Relaxed structures from a DFT study of Zr(NMe2)4 adsorbed on bare rutile TiO2(110)

They can include metastable forms and reference structures, such as a clean host or a free molecule. Learned potentials proposed many of the starting structures, and made any amorphous part.

A slab (C8H36N4O78Ti36Zr), relaxed in r2SCAN+rVV10 with the first 54 atoms held:
163
Lattice="10.9719 0 0 3.3121 10.4601 0 0 0 34" pbc="T T F"
H 0.693 0.504 5
H 3.074 2.247 5
H 5.455 3.991 5
H 7.835 5.734 5
H 10.216 7.477 5
H 12.597 9.221 5
H 6.201 1.511 5.433
O 2.484 1.582 5.391
O 4.865 3.325 5.391
H 8.581 3.255 5.433
H 10.962 4.998 5.433
O 7.245 5.068 5.391
H 2.371 6.741 5.433
O 9.626 6.812 5.391
H 4.751 8.485 5.433
O 12.007 8.555 5.391
H 7.132 10.228 5.433
O 3.415 10.299 5.391
O 6.676 0.872 6.001
O 9.057 2.615 6.001
O 11.438 4.358 6.001
O 2.846 6.102 6.001
O 5.227 7.845 6.001
O 7.608 9.588 6.001
Ti 0 0 7.27
Ti 5.486 0 7.27
O 9.032 0.152 7.27
O 4.321 1.591 7.27
Ti 2.381 1.743 7.27
Ti 7.867 1.743 7.27
O 11.413 1.895 7.27
O 6.701 3.335 7.27
Ti 4.761 3.487 7.27
Ti 10.247 3.487 7.27
O 2.821 3.639 7.27
O 9.082 5.078 7.27
Ti 1.656 5.23 7.27
Ti 7.142 5.23 7.27
O 5.202 5.382 7.27
O 11.463 6.821 7.27
Ti 4.037 6.973 7.27
Ti 9.523 6.973 7.27
O 7.583 7.125 7.27
O 2.871 8.565 7.27
Ti 6.417 8.717 7.27
Ti 11.903 8.717 7.27
O 9.963 8.869 7.27
O 5.252 10.308 7.27
O 6.676 0.872 8.538
O 9.057 2.615 8.538
O 11.438 4.358 8.538
O 2.846 6.102 8.538
O 5.227 7.845 8.538
O 7.608 9.588 8.538
O 2.427 1.743 9.326
O 4.764 3.453 9.325
O 7.148 5.191 9.291
O 9.552 6.952 9.29
O 11.933 8.695 9.291
O 3.363 10.452 9.292
Ti 8.325 6.039 10.411
Ti 13.171 9.589 10.414
O 8.637 0.689 10.506
Ti 1.302 0.929 10.508
O 11.019 2.446 10.534
Ti 5.876 4.284 10.507
O 4.805 5.932 10.535
O 7.201 7.671 10.507
Ti 10.736 7.833 10.456
O 9.582 9.401 10.507
Ti 6.707 0.867 10.558
O 4.759 1.005 10.578
O 7.13 2.752 10.568
O 2.424 4.193 10.564
O 9.497 4.504 10.563
O 11.886 6.255 10.559
O 3.303 8.005 10.567
Ti 7.616 9.564 10.559
O 5.689 9.731 10.568
Ti 3.593 2.599 10.721
Ti 9.085 2.587 10.667
Ti 11.464 4.34 10.655
Ti 2.865 6.082 10.655
Ti 5.258 7.819 10.675
O 10.943 0.018 11.818
O 7.151 5.272 11.813
O 9.54 6.96 11.825
O 11.923 8.708 11.831
O 2.385 1.724 11.891
O 4.785 3.494 11.887
O 6.739 0.804 12.492
O 9.098 2.55 12.527
O 11.463 4.32 12.525
O 2.882 6.078 12.526
O 5.29 7.799 12.531
O 7.665 9.517 12.492
Ti 10.973 0.009 13.591
Ti 7.153 5.225 13.588
Ti 9.562 6.913 13.603
Ti 11.954 8.676 13.612
Ti 8.892 10.348 13.66
O 6.763 3.364 13.795
O 5.21 10.257 13.807
O 4.349 1.57 13.938
O 9.072 5.084 13.919
O 11.458 6.846 13.942
O 2.877 8.593 13.932
O 10.005 8.815 13.93
O 9.048 0.078 13.98
Ti 2.425 1.626 14.036
Ti 7.911 1.73 13.969
O 11.449 1.819 14.019
Ti 4.831 3.458 14.025
Ti 10.287 3.472 13.978
Ti 1.704 5.194 13.954
O 5.281 5.347 13.997
Ti 4.057 6.96 13.983
O 7.67 7.09 13.985
Ti 6.455 8.67 13.98
O 2.883 3.563 14.068
O 6.561 0.956 15.042
O 11.426 4.395 15.041
O 2.846 6.121 15.045
O 7.586 9.741 15.034
O 9.073 2.577 15.059
O 5.276 7.826 15.064
N 2.45 1.245 16.112
N 5.203 3.341 16.081
H 1.827 3.284 16.22
H 6.841 4.699 16.158
H 4.081 10.394 16.224
H 7.313 2.993 16.268
Zr 4.852 0.934 16.431
H 3.306 4.254 16.447
H 5.641 9.58 16.36
C 6.547 3.706 16.547
H 10.819 8.504 16.468
C 1.798 0.027 16.615
H 11.29 10.22 16.555
H 11.624 2.137 16.781
C 1.724 2.358 16.764
C 4.311 4.246 16.838
H 4.686 5.273 16.77
C 10.707 9.442 17.049
N 9.336 9.84 17.186
H 8.508 7.895 17.268
H 6.543 3.814 17.635
H 1.694 0.076 17.701
H 2.069 2.516 17.786
C 8.542 8.836 17.844
H 4.284 3.938 17.888
H 7.503 9.169 17.965
H 11.165 9.244 18.032
H 6.623 1.686 18.34
N 4.519 1.423 18.438
H 8.92 8.597 18.851
H 2.538 1.076 19.072
C 5.807 1.641 19.069
C 3.512 1.35 19.467
H 5.824 2.586 19.634
H 6.059 0.825 19.764
H 3.394 2.306 20.003
H 3.781 0.596 20.225

A slab (C8H36N4O78Ti36Zr), relaxed in r2SCAN+rVV10 with the first 54 atoms held:
163
Lattice="10.9719 0 0 3.3121 10.4601 0 0 0 34" pbc="T T F"
H 0.693 0.504 5
H 3.074 2.247 5
H 5.455 3.991 5
H 7.835 5.734 5
H 10.216 7.477 5
H 12.597 9.221 5
H 6.201 1.511 5.433
O 2.484 1.582 5.391
O 4.865 3.325 5.391
H 8.581 3.255 5.433
H 10.962 4.998 5.433
O 7.245 5.068 5.391
H 2.371 6.741 5.433
O 9.626 6.812 5.391
H 4.751 8.485 5.433
O 12.007 8.555 5.391
H 7.132 10.228 5.433
O 3.415 10.299 5.391
O 6.676 0.872 6.001
O 9.057 2.615 6.001
O 11.438 4.358 6.001
O 2.846 6.102 6.001
O 5.227 7.845 6.001
O 7.608 9.588 6.001
Ti 0 0 7.27
Ti 5.486 0 7.27
O 9.032 0.152 7.27
O 4.321 1.591 7.27
Ti 2.381 1.743 7.27
Ti 7.867 1.743 7.27
O 11.413 1.895 7.27
O 6.701 3.335 7.27
Ti 4.761 3.487 7.27
Ti 10.247 3.487 7.27
O 2.821 3.639 7.27
O 9.082 5.078 7.27
Ti 1.656 5.23 7.27
Ti 7.142 5.23 7.27
O 5.202 5.382 7.27
O 11.463 6.821 7.27
Ti 4.037 6.973 7.27
Ti 9.523 6.973 7.27
O 7.583 7.125 7.27
O 2.871 8.565 7.27
Ti 6.417 8.717 7.27
Ti 11.903 8.717 7.27
O 9.963 8.869 7.27
O 5.252 10.308 7.27
O 6.676 0.872 8.538
O 9.057 2.615 8.538
O 11.438 4.358 8.538
O 2.846 6.102 8.538
O 5.227 7.845 8.538
O 7.608 9.588 8.538
O 2.384 1.731 9.284
O 4.799 3.501 9.295
O 7.159 5.219 9.319
O 9.522 6.952 9.296
O 11.93 8.719 9.287
O 3.328 10.458 9.303
Ti 3.572 2.62 10.362
Ti 10.741 7.835 10.367
O 4.738 1.018 10.526
O 11.887 6.258 10.543
O 7.186 7.684 10.54
Ti 5.221 7.829 10.544
O 3.302 7.997 10.54
O 9.562 9.416 10.54
O 5.682 9.744 10.543
O 8.62 0.699 10.562
Ti 1.146 0.829 10.566
O 11.018 2.459 10.562
O 7.117 2.765 10.563
O 2.434 4.197 10.55
Ti 6.021 4.374 10.559
O 9.508 4.513 10.563
O 4.805 5.939 10.555
Ti 8.299 6.069 10.564
Ti 7.629 9.594 10.559
Ti 13.153 9.641 10.566
Ti 6.68 0.863 10.68
Ti 9.069 2.615 10.655
Ti 11.447 4.356 10.658
Ti 2.853 6.1 10.681
O 2.425 1.756 11.804
O 4.779 3.444 11.83
O 9.546 6.964 11.834
O 11.917 8.677 11.813
O 3.322 10.459 11.826
O 7.154 5.237 11.872
O 6.644 0.86 12.548
O 9.043 2.61 12.52
O 11.463 4.385 12.534
O 2.856 6.126 12.546
O 5.223 7.854 12.491
O 7.625 9.601 12.512
Ti 2.385 1.779 13.579
Ti 4.787 3.455 13.604
Ti 9.558 6.951 13.61
Ti 11.925 8.694 13.59
Ti 6.331 8.828 13.629
O 9.002 0.071 13.918
O 11.5 1.916 13.874
O 5.204 5.334 13.86
O 9.991 8.824 13.896
O 5.273 10.366 13.897
O 4.3 1.604 13.98
Ti 7.888 1.72 13.96
O 6.68 3.35 14.012
Ti 10.264 3.482 13.953
O 2.881 3.611 13.951
O 9.063 5.102 13.97
Ti 1.656 5.214 14.014
Ti 7.116 5.233 13.983
O 11.444 6.849 13.992
Ti 4.012 6.973 13.981
O 7.663 7.143 14.027
O 2.838 8.567 13.973
Ti 8.816 10.45 14.028
Ti 10.946 0.033 14.11
O 9.127 2.523 15.029
O 5.362 7.816 15.031
O 6.679 0.844 15.085
O 11.442 4.349 15.076
O 2.887 6.104 15.09
O 7.587 9.459 15.108
N 10.98 0.172 15.988
N 6.933 5.405 16.098
H 1.943 0.948 16.236
H 10.264 9.24 16.215
H 4.806 5.538 16.279
Zr 7.182 7.727 16.292
H 5.474 3.898 16.427
H 12.811 9.226 16.447
H 7.829 3.533 16.526
H 8.967 4.884 16.483
H 9.006 0.456 16.695
C 0.95 1.016 16.693
H 11.603 2.067 16.696
C 5.645 4.963 16.657
C 7.961 4.588 16.776
H 11.143 7.79 16.771
C 13.153 10.209 16.779
C 10.324 8.492 16.999
H 4.183 7.597 17.177
N 9.069 7.793 17.16
H 1.059 0.682 17.731
H 5.663 5.049 17.75
H 13.426 10.121 17.834
H 7.861 4.683 17.86
N 6.053 8.199 17.948
H 10.601 9.009 17.93
C 4.633 7.949 18.105
H 9.859 6.178 18.3
C 9.131 6.995 18.38
H 4.11 8.867 18.405
H 8.158 6.559 18.625
H 4.441 7.202 18.89
H 7.627 9.118 19.004
C 6.576 8.86 19.13
H 9.424 7.624 19.231
H 6.024 9.791 19.328
H 6.477 8.231 20.028

A slab (C8H36N4O78Ti36Zr), relaxed in r2SCAN+rVV10 with the first 54 atoms held:
163
Lattice="10.9719 0 0 3.3121 10.4601 0 0 0 34" pbc="T T F"
H 0.693 0.504 5
H 3.074 2.247 5
H 5.455 3.991 5
H 7.835 5.734 5
H 10.216 7.477 5
H 12.597 9.221 5
H 6.201 1.511 5.433
O 2.484 1.582 5.391
O 4.865 3.325 5.391
H 8.581 3.255 5.433
H 10.962 4.998 5.433
O 7.245 5.068 5.391
H 2.371 6.741 5.433
O 9.626 6.812 5.391
H 4.751 8.485 5.433
O 12.007 8.555 5.391
H 7.132 10.228 5.433
O 3.415 10.299 5.391
O 6.676 0.872 6.001
O 9.057 2.615 6.001
O 11.438 4.358 6.001
O 2.846 6.102 6.001
O 5.227 7.845 6.001
O 7.608 9.588 6.001
Ti 0 0 7.27
Ti 5.486 0 7.27
O 9.032 0.152 7.27
O 4.321 1.591 7.27
Ti 2.381 1.743 7.27
Ti 7.867 1.743 7.27
O 11.413 1.895 7.27
O 6.701 3.335 7.27
Ti 4.761 3.487 7.27
Ti 10.247 3.487 7.27
O 2.821 3.639 7.27
O 9.082 5.078 7.27
Ti 1.656 5.23 7.27
Ti 7.142 5.23 7.27
O 5.202 5.382 7.27
O 11.463 6.821 7.27
Ti 4.037 6.973 7.27
Ti 9.523 6.973 7.27
O 7.583 7.125 7.27
O 2.871 8.565 7.27
Ti 6.417 8.717 7.27
Ti 11.903 8.717 7.27
O 9.963 8.869 7.27
O 5.252 10.308 7.27
O 6.676 0.872 8.538
O 9.057 2.615 8.538
O 11.438 4.358 8.538
O 2.846 6.102 8.538
O 5.227 7.845 8.538
O 7.608 9.588 8.538
O 2.396 1.743 9.289
O 4.766 3.479 9.279
O 7.18 5.247 9.284
O 9.556 6.981 9.325
O 11.896 8.696 9.319
O 3.318 10.453 9.292
Ti 5.948 4.366 10.358
Ti 13.092 9.57 10.426
O 8.629 0.71 10.544
Ti 1.236 0.912 10.529
Ti 6.692 0.889 10.539
O 4.749 1.028 10.539
O 7.117 2.768 10.511
O 9.502 4.509 10.549
O 4.814 5.944 10.544
Ti 8.424 6.14 10.486
O 7.186 7.684 10.548
O 3.299 7.997 10.545
Ti 7.611 9.561 10.529
O 5.679 9.737 10.518
O 10.995 2.445 10.558
Ti 3.51 2.558 10.58
O 2.422 4.202 10.554
Ti 11.447 4.365 10.644
Ti 2.858 6.094 10.641
O 11.887 6.253 10.57
O 9.559 9.429 10.562
Ti 9.064 2.615 10.658
Ti 5.224 7.855 10.656
Ti 10.757 7.866 10.68
O 2.383 1.736 11.809
O 4.792 3.508 11.8
O 7.157 5.187 11.814
O 3.349 10.422 11.807
O 9.531 6.955 11.9
O 11.933 8.707 11.887
O 6.693 0.918 12.487
O 9.014 2.623 12.539
O 11.422 4.364 12.523
O 2.867 6.117 12.527
O 5.239 7.881 12.541
O 7.564 9.598 12.479
Ti 0.034 0 13.575
Ti 5.392 0.122 13.555
Ti 4.759 3.512 13.57
Ti 7.159 5.206 13.574
O 9.083 0.158 13.831
O 4.356 1.65 13.872
O 11.369 1.827 13.921
O 2.888 3.622 13.921
Ti 1.662 5.235 13.923
O 5.254 5.353 13.939
Ti 9.5 6.958 13.876
O 7.56 7.08 13.851
Ti 11.951 8.752 13.894
O 9.963 8.859 13.9
Ti 7.894 1.775 13.967
O 6.66 3.343 13.975
Ti 10.277 3.469 13.969
O 9.043 5.09 13.998
O 11.437 6.849 14.04
Ti 4.042 6.95 13.988
O 2.884 8.61 13.995
Ti 6.39 8.693 13.95
O 5.25 10.346 13.98
Ti 2.355 1.774 14.196
O 11.509 4.277 15.03
O 2.881 6.054 15.046
O 7.756 9.596 15.029
O 6.674 0.693 15.064
O 9.033 2.608 15.071
O 5.258 7.861 15.075
N 2.422 1.782 16.081
N 9.221 7.176 16.131
N 11.835 9.061 16.058
Zr 9.568 9.409 16.12
H 8.7 0.728 16.309
H 3.048 3.793 16.278
H 10.857 5.817 16.299
H 7.273 6.31 16.324
H 13.539 10.3 16.332
H 12.205 6.991 16.382
H 5.131 10.237 16.355
H 7.286 8.044 16.55
C 12.476 10.261 16.62
H 9.303 5.148 16.708
C 7.868 7.14 16.727
C 9.919 6.053 16.777
C 12.428 7.949 16.822
H 2.548 8.048 16.829
C 2.096 0.655 16.935
C 2.798 2.929 16.889
H 5.967 1.679 17.505
H 3.654 2.676 17.529
H 1.965 3.218 17.544
H 2.961 0.39 17.559
H 1.267 0.916 17.608
H 12.45 10.215 17.716
H 10.099 6.257 17.841
H 7.943 6.987 17.81
H 12.082 7.965 17.865
N 9.4 10.115 18.035
C 6.018 1.055 18.4
H 9.62 8.207 18.9
H 5.133 1.266 19.018
H 6.902 1.362 18.977
C 9.503 9.255 19.196
H 8.609 9.32 19.832
H 10.371 9.52 19.817

A slab (C8H36N4O78Ti36Zr), relaxed in r2SCAN+rVV10 with the first 54 atoms held:
163
Lattice="10.9719 0 0 3.3121 10.4601 0 0 0 34" pbc="T T F"
H 0.693 0.504 5
H 3.074 2.247 5
H 5.455 3.991 5
H 7.835 5.734 5
H 10.216 7.477 5
H 12.597 9.221 5
H 6.201 1.511 5.433
O 2.484 1.582 5.391
O 4.865 3.325 5.391
H 8.581 3.255 5.433
H 10.962 4.998 5.433
O 7.245 5.068 5.391
H 2.371 6.741 5.433
O 9.626 6.812 5.391
H 4.751 8.485 5.433
O 12.007 8.555 5.391
H 7.132 10.228 5.433
O 3.415 10.299 5.391
O 6.676 0.872 6.001
O 9.057 2.615 6.001
O 11.438 4.358 6.001
O 2.846 6.102 6.001
O 5.227 7.845 6.001
O 7.608 9.588 6.001
Ti 0 0 7.27
Ti 5.486 0 7.27
O 9.032 0.152 7.27
O 4.321 1.591 7.27
Ti 2.381 1.743 7.27
Ti 7.867 1.743 7.27
O 11.413 1.895 7.27
O 6.701 3.335 7.27
Ti 4.761 3.487 7.27
Ti 10.247 3.487 7.27
O 2.821 3.639 7.27
O 9.082 5.078 7.27
Ti 1.656 5.23 7.27
Ti 7.142 5.23 7.27
O 5.202 5.382 7.27
O 11.463 6.821 7.27
Ti 4.037 6.973 7.27
Ti 9.523 6.973 7.27
O 7.583 7.125 7.27
O 2.871 8.565 7.27
Ti 6.417 8.717 7.27
Ti 11.903 8.717 7.27
O 9.963 8.869 7.27
O 5.252 10.308 7.27
O 6.676 0.872 8.538
O 9.057 2.615 8.538
O 11.438 4.358 8.538
O 2.846 6.102 8.538
O 5.227 7.845 8.538
O 7.608 9.588 8.538
O 2.4 1.715 9.279
O 4.815 3.484 9.284
O 7.182 5.227 9.325
O 9.525 6.941 9.319
O 11.923 8.691 9.292
O 3.341 10.44 9.289
Ti 3.601 2.577 10.358
Ti 10.717 7.817 10.426
O 8.635 0.706 10.505
O 11.023 2.447 10.525
Ti 9.054 2.595 10.529
O 2.425 4.18 10.498
Ti 11.48 4.34 10.539
Ti 6.04 4.402 10.486
O 4.805 5.927 10.537
O 9.57 9.422 10.532
Ti 13.17 9.587 10.529
Ti 1.141 0.798 10.579
O 4.758 1.025 10.557
O 7.133 2.762 10.56
O 9.513 4.497 10.574
O 11.892 6.242 10.556
O 7.188 7.676 10.558
Ti 5.258 7.822 10.644
O 3.289 7.974 10.57
Ti 7.625 9.572 10.64
O 5.688 9.731 10.566
Ti 6.705 0.839 10.656
Ti 2.869 6.08 10.656
Ti 8.389 6.103 10.681
O 2.424 1.746 11.8
O 4.74 3.493 11.813
O 11.894 8.742 11.806
O 3.322 10.443 11.809
O 7.143 5.22 11.899
O 9.539 6.981 11.886
O 6.74 0.836 12.54
O 9.079 2.534 12.478
O 11.513 4.324 12.486
O 2.866 6.022 12.539
O 5.253 7.793 12.523
O 7.654 9.567 12.527
Ti 2.426 1.704 13.57
Ti 10.358 3.328 13.556
Ti 4.765 3.48 13.573
Ti 11.936 8.72 13.574
O 6.674 3.295 13.844
O 11.506 6.837 13.826
O 4.332 1.618 13.931
O 11.501 1.88 13.877
O 9.095 5.05 13.897
Ti 7.143 5.182 13.878
Ti 9.593 6.978 13.893
O 2.816 8.512 13.915
Ti 6.448 8.69 13.923
O 5.279 10.346 13.917
O 9.09 0.107 13.984
Ti 7.859 1.694 13.95
O 2.84 3.565 13.981
Ti 1.719 5.216 13.964
O 5.224 5.31 14.002
Ti 4.052 6.977 13.968
O 7.624 7.061 14.043
O 10.033 8.836 13.998
Ti 8.8 10.442 13.986
Ti 3.356 10.394 14.196
O 9.129 2.725 15.029
O 5.193 7.908 15.029
O 7.594 9.606 15.046
O 6.722 0.867 15.074
O 11.288 4.38 15.064
O 2.854 6.052 15.07
Zr 9.504 4.509 16.119
N 7.265 4.846 16.127
N 9.852 6.775 16.058
N 3.385 10.455 16.081
H 5.843 3.258 16.313
H 11.935 6.302 16.307
H 6.47 6.819 16.298
H 11.548 8.026 16.332
H 5.491 10.435 16.277
H 8.951 0.036 16.358
H 7.992 7.755 16.382
H 7.497 2.737 16.541
C 11.191 7.023 16.62
C 6.816 3.568 16.718
H 5.36 5.543 16.706
C 6.409 5.853 16.775
C 8.972 7.674 16.823
H 9.398 8.685 16.833
C 1.28 0.011 16.888
C 9.872 0.038 16.936
H 1.304 0.913 17.515
H 12.023 3.441 17.507
H 9.884 0.951 17.55
H 4.611 9.6 17.556
H 13.182 9.637 17.619
H 11.139 7.011 17.715
H 6.69 3.683 17.801
H 6.659 5.961 17.839
H 8.88 7.337 17.864
N 10.115 4.133 18.038
C 11.435 3.657 18.402
H 8.347 4.875 18.908
H 11.379 2.74 19.007
H 11.98 4.407 18.993
C 9.316 4.457 19.201
H 9.119 3.57 19.821
H 9.817 5.2 19.838

The free adsorbate (C8H24N4Zr), relaxed in r2SCAN+rVV10:
37
C8H24N4Zr
Zr 0.031 0.001 -0.003
C -2.487 0.896 -1.717
N -1.79 -0.121 -0.965
C -2.487 -1.389 -0.994
H -1.937 1.84 -1.691
H -2.609 0.613 -2.774
H -3.494 1.083 -1.315
H -2.622 -1.762 -2.021
H -3.487 -1.318 -0.54
H -1.928 -2.152 -0.441
C 0.521 2.918 -0.216
N 1.076 1.652 -0.646
C 2.3 1.811 -1.392
H 0.251 3.563 -1.066
H -0.391 2.762 0.376
H 1.222 3.484 0.417
H 2.692 0.837 -1.692
H 3.078 2.317 -0.798
H 2.15 2.411 -2.302
C -1.509 -0.214 2.758
N -0.307 0.112 2.026
C 0.712 0.684 2.881
H -2.265 -0.632 2.089
H -1.947 0.673 3.243
H -1.314 -0.951 3.551
H 1.603 0.945 2.3
H 0.363 1.6 3.382
H 1.025 -0.018 3.668
C 1.692 -2.725 0.469
N 1.118 -1.702 -0.37
C 1.268 -1.992 -1.781
H 1.552 -2.474 1.521
H 1.229 -3.708 0.29
H 2.771 -2.843 0.287
H 0.8 -1.208 -2.391
H 2.325 -2.047 -2.081
H 0.795 -2.945 -2.062
